Relaxed structures from a DFT study of an adlayer of cod on Ir(211)

They can include metastable forms and reference structures, such as a clean host or a free molecule. Learned potentials proposed many of the starting structures, and made any amorphous part.

A slab (C8H12Ir120), relaxed in rev-vdW-DF2 with the first 60 atoms held:
140
Lattice="13.643 0 0 -2.7286 13.3674 0 0 0 27.5" pbc="T T F"
Ir 6.822 0 6
Ir -0.273 1.337 6
Ir 6.276 2.674 6
Ir -0.819 4.01 6
Ir 5.73 5.347 6
Ir -1.364 6.684 6
Ir 5.184 8.02 6
Ir -1.91 9.357 6
Ir 4.639 10.694 6
Ir -2.456 12.031 6
Ir 2.183 0.446 6.788
Ir 8.732 1.782 6.788
Ir 1.637 3.119 6.788
Ir 8.186 4.456 6.788
Ir 1.091 5.792 6.788
Ir 7.64 7.129 6.788
Ir 0.546 8.466 6.788
Ir 7.094 9.803 6.788
Ir 0 11.139 6.788
Ir 6.549 12.476 6.788
Ir 11.187 0.891 7.575
Ir 4.093 2.228 7.575
Ir 10.642 3.565 7.575
Ir 3.547 4.901 7.575
Ir 10.096 6.238 7.575
Ir 3.002 7.575 7.575
Ir 9.55 8.912 7.575
Ir 2.456 10.248 7.575
Ir 9.004 11.585 7.575
Ir 1.91 12.922 7.575
Ir 0 0 8.363
Ir 6.549 1.337 8.363
Ir -0.546 2.674 8.363
Ir 6.003 4.01 8.363
Ir -1.091 5.347 8.363
Ir 5.457 6.684 8.363
Ir -1.637 8.02 8.363
Ir 4.912 9.357 8.363
Ir -2.183 10.694 8.363
Ir 4.366 12.031 8.363
Ir 9.004 0.446 9.151
Ir 1.91 1.782 9.151
Ir 8.459 3.119 9.151
Ir 1.364 4.456 9.151
Ir 7.913 5.792 9.151
Ir 0.819 7.129 9.151
Ir 7.367 8.466 9.151
Ir 0.273 9.803 9.151
Ir 6.822 11.139 9.151
Ir -0.273 12.476 9.151
Ir 4.366 0.891 9.938
Ir 10.914 2.228 9.938
Ir 3.82 3.565 9.938
Ir 10.369 4.901 9.938
Ir 3.274 6.238 9.938
Ir 9.823 7.575 9.938
Ir 2.729 8.912 9.938
Ir 9.277 10.248 9.938
Ir 2.183 11.585 9.938
Ir 8.732 12.922 9.938
Ir 13.345 1.331 10.719
Ir 6.249 2.667 10.717
Ir 12.799 4.007 10.72
Ir 5.702 5.34 10.72
Ir 12.256 6.679 10.722
Ir 5.154 8.017 10.726
Ir 11.709 9.35 10.72
Ir 4.608 10.69 10.722
Ir 11.161 12.026 10.72
Ir 4.065 13.363 10.719
Ir 2.147 0.438 11.449
Ir 8.693 1.774 11.456
Ir 1.602 3.117 11.456
Ir 8.148 4.448 11.454
Ir 1.064 5.79 11.458
Ir 7.607 7.122 11.455
Ir 0.522 8.456 11.461
Ir 7.062 9.796 11.454
Ir -0.033 11.129 11.451
Ir 6.51 12.468 11.454
Ir 11.19 0.893 12.259
Ir 4.091 2.243 12.258
Ir 10.643 3.565 12.26
Ir 3.543 4.931 12.294
Ir 10.099 6.239 12.26
Ir 3.006 7.582 12.334
Ir 9.557 8.911 12.262
Ir 2.465 10.224 12.296
Ir 9.006 11.586 12.259
Ir 1.915 12.91 12.257
Ir 6.538 1.337 13.139
Ir 13.082 2.667 13.138
Ir 6 4.014 13.141
Ir 12.539 5.34 13.148
Ir 5.462 6.69 13.107
Ir 11.998 8.018 13.148
Ir 4.918 9.365 13.129
Ir 11.446 10.693 13.14
Ir 4.366 12.028 13.139
Ir 10.9 13.363 13.147
Ir 8.981 0.442 13.781
Ir 1.872 1.769 13.772
Ir 8.434 3.116 13.781
Ir 1.328 4.438 13.782
Ir 7.895 5.787 13.782
Ir 0.78 7.099 13.776
Ir 7.354 8.463 13.782
Ir 0.229 9.814 13.767
Ir 6.804 11.139 13.783
Ir -0.309 12.473 13.772
Ir 4.249 0.869 14.496
Ir 10.807 2.208 14.502
Ir 3.713 3.492 14.486
Ir 10.264 4.879 14.504
Ir 9.72 7.551 14.506
Ir 9.176 10.23 14.505
Ir 2.067 11.616 14.488
Ir 8.628 12.903 14.503
Ir 3.246 6.206 14.587
Ir 2.61 8.911 14.598
H 5.642 8.05 15.933
H 5.22 5.589 16.21
C 4.445 6.347 16.388
H 0.517 7.112 16.366
C 1.745 8.844 16.603
H 0.953 9.604 16.577
C 3.166 5.807 16.736
C 3.068 9.378 16.673
H 3.094 10.479 16.699
H 3.165 4.711 16.83
C 5.08 7.652 16.799
C 1.196 7.541 17.134
C 4.256 8.785 17.412
H 5.86 7.386 17.54
C 2.121 6.433 17.642
H 4.968 9.61 17.577
H 1.454 5.619 17.968
H 0.526 7.81 17.974
H 3.907 8.49 18.417
H 2.634 6.777 18.557

A slab (C8H12Ir120), relaxed in rev-vdW-DF2 with the first 60 atoms held:
140
Lattice="13.643 0 0 -2.7286 13.3674 0 0 0 27.5" pbc="T T F"
Ir 6.822 0 6
Ir -0.273 1.337 6
Ir 6.276 2.674 6
Ir -0.819 4.01 6
Ir 5.73 5.347 6
Ir -1.364 6.684 6
Ir 5.184 8.02 6
Ir -1.91 9.357 6
Ir 4.639 10.694 6
Ir -2.456 12.031 6
Ir 2.183 0.446 6.788
Ir 8.732 1.782 6.788
Ir 1.637 3.119 6.788
Ir 8.186 4.456 6.788
Ir 1.091 5.792 6.788
Ir 7.64 7.129 6.788
Ir 0.546 8.466 6.788
Ir 7.094 9.803 6.788
Ir 0 11.139 6.788
Ir 6.549 12.476 6.788
Ir 11.187 0.891 7.575
Ir 4.093 2.228 7.575
Ir 10.642 3.565 7.575
Ir 3.547 4.901 7.575
Ir 10.096 6.238 7.575
Ir 3.002 7.575 7.575
Ir 9.55 8.912 7.575
Ir 2.456 10.248 7.575
Ir 9.004 11.585 7.575
Ir 1.91 12.922 7.575
Ir 0 0 8.363
Ir 6.549 1.337 8.363
Ir -0.546 2.674 8.363
Ir 6.003 4.01 8.363
Ir -1.091 5.347 8.363
Ir 5.457 6.684 8.363
Ir -1.637 8.02 8.363
Ir 4.912 9.357 8.363
Ir -2.183 10.694 8.363
Ir 4.366 12.031 8.363
Ir 9.004 0.446 9.151
Ir 1.91 1.782 9.151
Ir 8.459 3.119 9.151
Ir 1.364 4.456 9.151
Ir 7.913 5.792 9.151
Ir 0.819 7.129 9.151
Ir 7.367 8.466 9.151
Ir 0.273 9.803 9.151
Ir 6.822 11.139 9.151
Ir -0.273 12.476 9.151
Ir 4.366 0.891 9.938
Ir 10.914 2.228 9.938
Ir 3.82 3.565 9.938
Ir 10.369 4.901 9.938
Ir 3.274 6.238 9.938
Ir 9.823 7.575 9.938
Ir 2.729 8.912 9.938
Ir 9.277 10.248 9.938
Ir 2.183 11.585 9.938
Ir 8.732 12.922 9.938
Ir 13.34 1.331 10.716
Ir 6.253 2.668 10.72
Ir 12.79 4.011 10.713
Ir 5.707 5.342 10.721
Ir 12.249 6.681 10.722
Ir 5.16 8.014 10.718
Ir 11.702 9.349 10.723
Ir 4.612 10.69 10.72
Ir 11.164 12.02 10.711
Ir 4.07 13.363 10.72
Ir 2.155 0.441 11.452
Ir 8.709 1.775 11.454
Ir 1.593 3.111 11.455
Ir 8.154 4.446 11.458
Ir 1.05 5.785 11.456
Ir 7.608 7.124 11.455
Ir 0.506 8.458 11.456
Ir 7.062 9.8 11.452
Ir -0.038 11.131 11.457
Ir 6.522 12.472 11.452
Ir 11.209 0.873 12.316
Ir 4.106 2.231 12.257
Ir 10.652 3.56 12.282
Ir 3.549 4.901 12.258
Ir 10.099 6.245 12.27
Ir 3.002 7.573 12.257
Ir 9.546 8.946 12.306
Ir 2.455 10.247 12.257
Ir 9.003 11.599 12.287
Ir 1.918 12.922 12.259
Ir 6.543 1.334 13.14
Ir 13.089 2.685 13.103
Ir 5.995 4.005 13.141
Ir 12.544 5.346 13.144
Ir 5.445 6.675 13.145
Ir 11.999 8.022 13.141
Ir 4.885 9.339 13.139
Ir -2.177 10.699 13.139
Ir -2.707 13.356 13.069
Ir 4.36 12.029 13.156
Ir 6.764 11.099 13.736
Ir 8.961 0.446 13.763
Ir 1.905 1.783 13.775
Ir 8.438 3.118 13.793
Ir 1.346 4.453 13.783
Ir 7.879 5.785 13.778
Ir 0.796 7.126 13.781
Ir 7.323 8.448 13.777
Ir 0.255 9.8 13.785
Ir -0.282 12.473 13.783
Ir 4.267 0.871 14.502
Ir 3.719 3.547 14.503
Ir 10.253 4.902 14.511
Ir 3.17 6.217 14.502
Ir 9.706 7.54 14.507
Ir 2.624 8.889 14.502
Ir 2.089 11.564 14.504
Ir 10.765 2.189 14.572
Ir 9.181 10.184 14.555
Ir 8.682 12.917 14.652
H -0.194 1.257 15.378
C 12.691 0.743 15.988
H 6.711 11.762 16.153
H -2.049 12.812 16.35
H 8.607 10.473 16.382
C 8.824 11.614 16.445
C 7.588 12.366 16.44
C 11.71 1.764 16.452
H 12.188 2.737 16.674
H 8.949 0.513 16.915
C 10.723 13.172 16.924
C 9.888 0.129 17.351
C 9.935 11.955 17.415
H 10.609 11.093 17.528
C 10.822 1.324 17.607
H 0.21 0.39 17.774
H 10.204 2.169 17.946
H 6.875 13.051 18.326
H 11.503 1.091 18.449
H 9.481 12.138 18.405

A slab (C8H12Ir120), relaxed in rev-vdW-DF2 with the first 60 atoms held:
140
Lattice="13.643 0 0 -2.7286 13.3674 0 0 0 27.5" pbc="T T F"
Ir 6.822 0 6
Ir -0.273 1.337 6
Ir 6.276 2.674 6
Ir -0.819 4.01 6
Ir 5.73 5.347 6
Ir -1.364 6.684 6
Ir 5.184 8.02 6
Ir -1.91 9.357 6
Ir 4.639 10.694 6
Ir -2.456 12.031 6
Ir 2.183 0.446 6.788
Ir 8.732 1.782 6.788
Ir 1.637 3.119 6.788
Ir 8.186 4.456 6.788
Ir 1.091 5.792 6.788
Ir 7.64 7.129 6.788
Ir 0.546 8.466 6.788
Ir 7.094 9.803 6.788
Ir 0 11.139 6.788
Ir 6.549 12.476 6.788
Ir 11.187 0.891 7.575
Ir 4.093 2.228 7.575
Ir 10.642 3.565 7.575
Ir 3.547 4.901 7.575
Ir 10.096 6.238 7.575
Ir 3.002 7.575 7.575
Ir 9.55 8.912 7.575
Ir 2.456 10.248 7.575
Ir 9.004 11.585 7.575
Ir 1.91 12.922 7.575
Ir 0 0 8.363
Ir 6.549 1.337 8.363
Ir -0.546 2.674 8.363
Ir 6.003 4.01 8.363
Ir -1.091 5.347 8.363
Ir 5.457 6.684 8.363
Ir -1.637 8.02 8.363
Ir 4.912 9.357 8.363
Ir -2.183 10.694 8.363
Ir 4.366 12.031 8.363
Ir 9.004 0.446 9.151
Ir 1.91 1.782 9.151
Ir 8.459 3.119 9.151
Ir 1.364 4.456 9.151
Ir 7.913 5.792 9.151
Ir 0.819 7.129 9.151
Ir 7.367 8.466 9.151
Ir 0.273 9.803 9.151
Ir 6.822 11.139 9.151
Ir -0.273 12.476 9.151
Ir 4.366 0.891 9.938
Ir 10.914 2.228 9.938
Ir 3.82 3.565 9.938
Ir 10.369 4.901 9.938
Ir 3.274 6.238 9.938
Ir 9.823 7.575 9.938
Ir 2.729 8.912 9.938
Ir 9.277 10.248 9.938
Ir 2.183 11.585 9.938
Ir 8.732 12.922 9.938
Ir 13.341 1.329 10.717
Ir 6.252 2.669 10.72
Ir 12.795 4.01 10.716
Ir 5.706 5.342 10.716
Ir 12.246 6.681 10.72
Ir 5.161 8.017 10.719
Ir 11.704 9.349 10.722
Ir 4.614 10.69 10.719
Ir 11.156 12.019 10.711
Ir 4.069 13.364 10.719
Ir 2.142 0.437 11.457
Ir 8.711 1.774 11.457
Ir 1.602 3.113 11.456
Ir 8.16 4.444 11.457
Ir 1.05 5.787 11.456
Ir 7.609 7.121 11.454
Ir 0.506 8.457 11.456
Ir 7.061 9.798 11.453
Ir -0.038 11.131 11.456
Ir 6.522 12.477 11.454
Ir 11.191 0.922 12.324
Ir 4.105 2.23 12.256
Ir 10.646 3.551 12.29
Ir 3.553 4.904 12.256
Ir 10.106 6.216 12.295
Ir 3.005 7.577 12.258
Ir 9.557 8.91 12.268
Ir 2.46 10.25 12.258
Ir 8.998 11.61 12.281
Ir 1.913 12.923 12.257
Ir 0.004 -0.001 13.107
Ir -0.538 2.689 13.07
Ir 5.982 4.02 13.136
Ir -1.085 5.35 13.136
Ir 5.446 6.687 13.143
Ir 12.003 8.018 13.14
Ir 4.898 9.357 13.14
Ir 11.458 10.696 13.136
Ir 4.353 12.027 13.144
Ir 6.545 1.334 13.159
Ir 8.407 3.12 13.739
Ir 8.949 0.416 13.771
Ir 1.911 1.777 13.779
Ir 1.357 4.458 13.783
Ir 7.87 5.799 13.773
Ir 0.803 7.128 13.784
Ir 7.334 8.467 13.773
Ir 0.252 9.801 13.781
Ir 6.784 11.138 13.772
Ir -0.29 12.474 13.783
Ir 4.272 0.87 14.502
Ir 3.721 3.546 14.503
Ir 3.177 6.222 14.504
Ir 9.701 7.572 14.5
Ir 2.625 8.893 14.503
Ir 9.161 10.215 14.498
Ir 2.081 11.565 14.501
Ir 10.268 4.943 14.556
Ir 8.667 12.821 14.568
Ir 10.826 2.226 14.769
H -0.118 1.759 15.49
C 12.618 2.011 16.053
H 8.45 2.784 16.144
H 9.618 13.254 16.087
C 11.742 0.895 16.301
H 9.752 4.677 16.308
C 10.389 3.676 16.421
H -0.254 3.943 16.362
C 9.483 2.548 16.454
C 12.814 3.205 16.948
H 8.826 0.638 17.059
C 9.53 1.399 17.433
C 11.511 3.851 17.432
C 10.92 0.77 17.579
H 11.678 4.925 17.6
H -0.185 2.921 17.803
H 8.086 13.074 17.838
H 11.485 1.238 18.403
H 9.14 1.732 18.414
H 11.187 3.428 18.398

A slab (C8H12Ir120), relaxed in rev-vdW-DF2 with the first 60 atoms held:
140
Lattice="13.643 0 0 -2.7286 13.3674 0 0 0 27.5" pbc="T T F"
Ir 6.822 0 6
Ir -0.273 1.337 6
Ir 6.276 2.674 6
Ir -0.819 4.01 6
Ir 5.73 5.347 6
Ir -1.364 6.684 6
Ir 5.184 8.02 6
Ir -1.91 9.357 6
Ir 4.639 10.694 6
Ir -2.456 12.031 6
Ir 2.183 0.446 6.788
Ir 8.732 1.782 6.788
Ir 1.637 3.119 6.788
Ir 8.186 4.456 6.788
Ir 1.091 5.792 6.788
Ir 7.64 7.129 6.788
Ir 0.546 8.466 6.788
Ir 7.094 9.803 6.788
Ir 0 11.139 6.788
Ir 6.549 12.476 6.788
Ir 11.187 0.891 7.575
Ir 4.093 2.228 7.575
Ir 10.642 3.565 7.575
Ir 3.547 4.901 7.575
Ir 10.096 6.238 7.575
Ir 3.002 7.575 7.575
Ir 9.55 8.912 7.575
Ir 2.456 10.248 7.575
Ir 9.004 11.585 7.575
Ir 1.91 12.922 7.575
Ir 0 0 8.363
Ir 6.549 1.337 8.363
Ir -0.546 2.674 8.363
Ir 6.003 4.01 8.363
Ir -1.091 5.347 8.363
Ir 5.457 6.684 8.363
Ir -1.637 8.02 8.363
Ir 4.912 9.357 8.363
Ir -2.183 10.694 8.363
Ir 4.366 12.031 8.363
Ir 9.004 0.446 9.151
Ir 1.91 1.782 9.151
Ir 8.459 3.119 9.151
Ir 1.364 4.456 9.151
Ir 7.913 5.792 9.151
Ir 0.819 7.129 9.151
Ir 7.367 8.466 9.151
Ir 0.273 9.803 9.151
Ir 6.822 11.139 9.151
Ir -0.273 12.476 9.151
Ir 4.366 0.891 9.938
Ir 10.914 2.228 9.938
Ir 3.82 3.565 9.938
Ir 10.369 4.901 9.938
Ir 3.274 6.238 9.938
Ir 9.823 7.575 9.938
Ir 2.729 8.912 9.938
Ir 9.277 10.248 9.938
Ir 2.183 11.585 9.938
Ir 8.732 12.922 9.938
Ir 13.346 1.333 10.719
Ir 6.251 2.667 10.719
Ir 12.801 4.004 10.722
Ir 5.701 5.344 10.724
Ir 12.257 6.676 10.719
Ir 5.156 8.018 10.718
Ir 11.709 9.353 10.721
Ir 4.609 10.688 10.722
Ir 11.163 12.022 10.718
Ir 4.063 13.359 10.718
Ir 2.153 0.442 11.449
Ir 8.694 1.775 11.457
Ir 1.607 3.115 11.471
Ir 8.154 4.45 11.455
Ir 1.066 5.77 11.485
Ir 7.598 7.122 11.46
Ir 0.517 8.456 11.455
Ir 7.056 9.794 11.456
Ir -0.031 11.133 11.452
Ir 6.51 12.468 11.456
Ir 11.189 0.89 12.259
Ir 4.093 2.25 12.285
Ir 10.649 3.566 12.26
Ir 3.56 4.893 12.294
Ir 10.101 6.24 12.26
Ir 3.01 7.573 12.263
Ir 9.556 8.911 12.261
Ir 2.461 10.25 12.267
Ir 9.007 11.583 12.258
Ir 1.903 12.952 12.288
Ir 6.552 1.341 13.131
Ir 13.086 2.66 13.144
Ir 5.999 4.02 13.095
Ir 12.535 5.352 13.132
Ir 5.447 6.69 13.138
Ir 12.003 8.019 13.144
Ir 4.906 9.356 13.142
Ir 11.454 10.688 13.144
Ir 4.361 12.034 13.139
Ir 10.896 13.351 13.143
Ir 8.985 0.444 13.783
Ir 1.861 1.719 13.76
Ir 8.445 3.116 13.783
Ir 1.331 4.459 13.795
Ir 7.901 5.789 13.786
Ir 0.802 7.145 13.778
Ir 7.349 8.462 13.784
Ir 0.249 9.798 13.778
Ir 6.799 11.136 13.78
Ir -0.31 12.466 13.776
Ir 4.303 0.815 14.544
Ir 10.814 2.208 14.504
Ir 10.266 4.88 14.505
Ir 9.721 7.556 14.505
Ir 2.632 8.909 14.505
Ir 9.173 10.227 14.503
Ir 2.074 11.556 14.5
Ir 8.627 12.9 14.502
Ir 3.723 3.551 14.636
Ir 3.193 6.251 14.575
H 1.115 4.321 15.69
H 6.154 3.417 15.825
C 2.206 4.14 16.084
C 5.156 3.595 16.246
H 5.006 1.448 16.3
C 4.363 2.395 16.405
H 1.349 2.234 16.529
C 2.699 5.491 16.506
H 5.72 5.592 16.538
H 1.877 6.144 16.852
C 1.986 2.969 17.052
C 5.148 4.838 17.107
C 3.289 2.277 17.474
C 3.816 5.465 17.545
H 3.087 1.216 17.681
H 1.415 3.32 17.931
H 4.021 6.497 17.868
H 5.753 4.623 18.01
H 3.683 2.712 18.409
H 3.424 4.944 18.44

A slab (C8H12Ir120), relaxed in rev-vdW-DF2 with the first 60 atoms held:
140
Lattice="13.643 0 0 -2.7286 13.3674 0 0 0 27.5" pbc="T T F"
Ir 6.822 0 6
Ir -0.273 1.337 6
Ir 6.276 2.674 6
Ir -0.819 4.01 6
Ir 5.73 5.347 6
Ir -1.364 6.684 6
Ir 5.184 8.02 6
Ir -1.91 9.357 6
Ir 4.639 10.694 6
Ir -2.456 12.031 6
Ir 2.183 0.446 6.788
Ir 8.732 1.782 6.788
Ir 1.637 3.119 6.788
Ir 8.186 4.456 6.788
Ir 1.091 5.792 6.788
Ir 7.64 7.129 6.788
Ir 0.546 8.466 6.788
Ir 7.094 9.803 6.788
Ir 0 11.139 6.788
Ir 6.549 12.476 6.788
Ir 11.187 0.891 7.575
Ir 4.093 2.228 7.575
Ir 10.642 3.565 7.575
Ir 3.547 4.901 7.575
Ir 10.096 6.238 7.575
Ir 3.002 7.575 7.575
Ir 9.55 8.912 7.575
Ir 2.456 10.248 7.575
Ir 9.004 11.585 7.575
Ir 1.91 12.922 7.575
Ir 0 0 8.363
Ir 6.549 1.337 8.363
Ir -0.546 2.674 8.363
Ir 6.003 4.01 8.363
Ir -1.091 5.347 8.363
Ir 5.457 6.684 8.363
Ir -1.637 8.02 8.363
Ir 4.912 9.357 8.363
Ir -2.183 10.694 8.363
Ir 4.366 12.031 8.363
Ir 9.004 0.446 9.151
Ir 1.91 1.782 9.151
Ir 8.459 3.119 9.151
Ir 1.364 4.456 9.151
Ir 7.913 5.792 9.151
Ir 0.819 7.129 9.151
Ir 7.367 8.466 9.151
Ir 0.273 9.803 9.151
Ir 6.822 11.139 9.151
Ir -0.273 12.476 9.151
Ir 4.366 0.891 9.938
Ir 10.914 2.228 9.938
Ir 3.82 3.565 9.938
Ir 10.369 4.901 9.938
Ir 3.274 6.238 9.938
Ir 9.823 7.575 9.938
Ir 2.729 8.912 9.938
Ir 9.277 10.248 9.938
Ir 2.183 11.585 9.938
Ir 8.732 12.922 9.938
Ir 6.8 -0.001 10.719
Ir 13.345 1.329 10.717
Ir 6.251 2.671 10.723
Ir 12.797 4.003 10.723
Ir 5.705 5.342 10.72
Ir 12.252 6.681 10.72
Ir 5.158 8.019 10.717
Ir 11.7 9.354 10.718
Ir 4.615 10.689 10.72
Ir 11.158 12.026 10.721
Ir 7.611 7.122 11.448
Ir 2.146 0.438 11.456
Ir 8.698 1.794 11.486
Ir 1.597 3.11 11.46
Ir 8.156 4.449 11.471
Ir 1.06 5.787 11.456
Ir 0.505 8.46 11.457
Ir 7.063 9.797 11.452
Ir -0.04 11.132 11.456
Ir 6.52 12.475 11.455
Ir 11.194 0.898 12.263
Ir 4.096 2.23 12.261
Ir 10.65 3.579 12.293
Ir 3.549 4.903 12.26
Ir 10.104 6.219 12.285
Ir 3.006 7.58 12.257
Ir 9.555 8.882 12.288
Ir 2.462 10.253 12.261
Ir 9.01 11.587 12.267
Ir 1.916 12.924 12.26
Ir 13.638 0 13.142
Ir 6.535 1.329 13.132
Ir 13.09 2.667 13.14
Ir 5.988 4.021 13.144
Ir 12.551 5.339 13.094
Ir 5.433 6.694 13.144
Ir -1.633 8.021 13.128
Ir 4.903 9.362 13.144
Ir 11.458 10.692 13.139
Ir 4.363 12.034 13.145
Ir 8.995 0.427 13.778
Ir 1.889 1.78 13.785
Ir 8.431 3.104 13.794
Ir 1.351 4.454 13.787
Ir 7.841 5.833 13.761
Ir 0.804 7.127 13.782
Ir 7.329 8.463 13.777
Ir 0.257 9.799 13.782
Ir 6.798 11.136 13.777
Ir -0.292 12.473 13.781
Ir 4.261 0.872 14.504
Ir 3.718 3.543 14.505
Ir 3.17 6.219 14.503
Ir 9.734 7.623 14.545
Ir 2.627 8.893 14.503
Ir 9.164 10.234 14.501
Ir 2.08 11.566 14.503
Ir 8.642 12.888 14.504
Ir 10.847 2.186 14.575
Ir 10.275 4.878 14.635
H 8.181 3.151 15.694
H -1.183 5.961 15.817
C 9.113 3.745 16.087
C 11.614 5.405 16.24
H 10.634 7.322 16.293
C 10.413 6.197 16.399
C 10.098 2.697 16.506
H -0.725 3.791 16.53
H 7.579 5.164 16.533
H 9.601 1.773 16.855
C 12.097 4.26 17.101
C 8.455 4.738 17.055
C 11.12 3.16 17.542
C 9.382 5.886 17.472
H 8.781 6.784 17.678
H 11.716 2.291 17.861
H 8.068 4.193 17.936
H 12.571 4.696 18.003
H 10.558 3.483 18.439
H 9.917 5.644 18.406

A slab (C16H24Ir120), relaxed in rev-vdW-DF2 with the first 60 atoms held:
160
Lattice="13.643 0 0 -2.7286 13.3674 0 0 0 27.5" pbc="T T F"
Ir 6.822 0 6
Ir -0.273 1.337 6
Ir 6.276 2.674 6
Ir -0.819 4.01 6
Ir 5.73 5.347 6
Ir -1.364 6.684 6
Ir 5.184 8.02 6
Ir -1.91 9.357 6
Ir 4.639 10.694 6
Ir -2.456 12.031 6
Ir 2.183 0.446 6.788
Ir 8.732 1.782 6.788
Ir 1.637 3.119 6.788
Ir 8.186 4.456 6.788
Ir 1.091 5.792 6.788
Ir 7.64 7.129 6.788
Ir 0.546 8.466 6.788
Ir 7.094 9.803 6.788
Ir 0 11.139 6.788
Ir 6.549 12.476 6.788
Ir 11.187 0.891 7.575
Ir 4.093 2.228 7.575
Ir 10.642 3.565 7.575
Ir 3.547 4.901 7.575
Ir 10.096 6.238 7.575
Ir 3.002 7.575 7.575
Ir 9.55 8.912 7.575
Ir 2.456 10.248 7.575
Ir 9.004 11.585 7.575
Ir 1.91 12.922 7.575
Ir 0 0 8.363
Ir 6.549 1.337 8.363
Ir -0.546 2.674 8.363
Ir 6.003 4.01 8.363
Ir -1.091 5.347 8.363
Ir 5.457 6.684 8.363
Ir -1.637 8.02 8.363
Ir 4.912 9.357 8.363
Ir -2.183 10.694 8.363
Ir 4.366 12.031 8.363
Ir 9.004 0.446 9.151
Ir 1.91 1.782 9.151
Ir 8.459 3.119 9.151
Ir 1.364 4.456 9.151
Ir 7.913 5.792 9.151
Ir 0.819 7.129 9.151
Ir 7.367 8.466 9.151
Ir 0.273 9.803 9.151
Ir 6.822 11.139 9.151
Ir -0.273 12.476 9.151
Ir 4.366 0.891 9.938
Ir 10.914 2.228 9.938
Ir 3.82 3.565 9.938
Ir 10.369 4.901 9.938
Ir 3.274 6.238 9.938
Ir 9.823 7.575 9.938
Ir 2.729 8.912 9.938
Ir 9.277 10.248 9.938
Ir 2.183 11.585 9.938
Ir 8.732 12.922 9.938
Ir 13.34 1.331 10.719
Ir 6.249 2.667 10.715
Ir 12.798 4.008 10.717
Ir 5.702 5.338 10.716
Ir 12.255 6.678 10.717
Ir 5.154 8.018 10.724
Ir 11.707 9.347 10.718
Ir 4.611 10.69 10.723
Ir 11.155 12.028 10.723
Ir 4.067 13.361 10.717
Ir 2.152 0.439 11.449
Ir 8.149 4.448 11.449
Ir 8.697 1.771 11.453
Ir 1.6 3.116 11.456
Ir 1.062 5.789 11.459
Ir 7.609 7.128 11.457
Ir 0.522 8.455 11.46
Ir 7.072 9.801 11.458
Ir -0.029 11.129 11.452
Ir 6.524 12.465 11.461
Ir 11.197 0.868 12.294
Ir 4.09 2.242 12.255
Ir 10.645 3.552 12.254
Ir 3.542 4.932 12.291
Ir 10.095 6.252 12.255
Ir 3.005 7.581 12.334
Ir 9.55 8.938 12.293
Ir 2.465 10.223 12.295
Ir 9.007 11.591 12.333
Ir 1.919 12.908 12.257
Ir 0.003 0.003 13.128
Ir 6.533 1.335 13.135
Ir 13.091 2.664 13.133
Ir 5.995 4.01 13.143
Ir 12.538 5.341 13.144
Ir 5.457 6.685 13.1
Ir -1.639 8.021 13.144
Ir 4.914 9.359 13.132
Ir -2.183 10.699 13.101
Ir 4.368 12.025 13.142
Ir 8.961 0.457 13.768
Ir 1.878 1.772 13.775
Ir 8.421 3.117 13.773
Ir 1.328 4.438 13.782
Ir 7.881 5.779 13.773
Ir 0.779 7.1 13.776
Ir 7.342 8.449 13.784
Ir 0.235 9.813 13.768
Ir 6.789 11.113 13.779
Ir -0.298 12.474 13.774
Ir 4.256 0.872 14.497
Ir 10.797 2.259 14.487
Ir 3.718 3.493 14.485
Ir 10.256 4.878 14.496
Ir 9.723 7.499 14.488
Ir 2.073 11.615 14.491
Ir 3.251 6.207 14.589
Ir 2.613 8.909 14.604
Ir 9.254 10.217 14.591
Ir 8.619 12.923 14.599
H 5.64 8.068 15.934
H -1.973 12.044 15.922
H 5.234 5.598 16.202
H 11.229 9.589 16.204
C 4.455 6.351 16.381
H 0.518 7.104 16.377
C 10.459 10.353 16.383
H 6.54 11.14 16.387
H 9.715 0.265 16.589
C 1.748 8.835 16.604
H 0.954 9.592 16.577
C 7.774 12.868 16.607
C 11.831 0.027 16.665
H 11.862 1.128 16.688
C 3.178 5.804 16.731
C 3.07 9.373 16.679
C 9.177 9.824 16.739
H 3.094 10.474 16.71
H 3.187 4.707 16.827
C 5.085 7.657 16.8
H 9.167 8.727 16.836
C 11.105 11.654 16.791
C 1.202 7.532 17.14
C 7.223 11.57 17.152
C 4.25 8.775 17.426
C 10.293 12.8 17.398
H 0.099 0.254 17.545
H 5.87 7.389 17.538
H -1.759 11.388 17.534
C 2.128 6.42 17.64
H 4.953 9.602 17.617
C 8.15 10.463 17.658
H 1.461 5.601 17.953
H 0.541 7.8 17.988
H 7.487 9.653 18.004
H 6.563 11.847 17.998
H 3.892 8.458 18.422
H 9.953 12.52 18.411
H 2.636 6.754 18.563
H 8.677 10.815 18.562
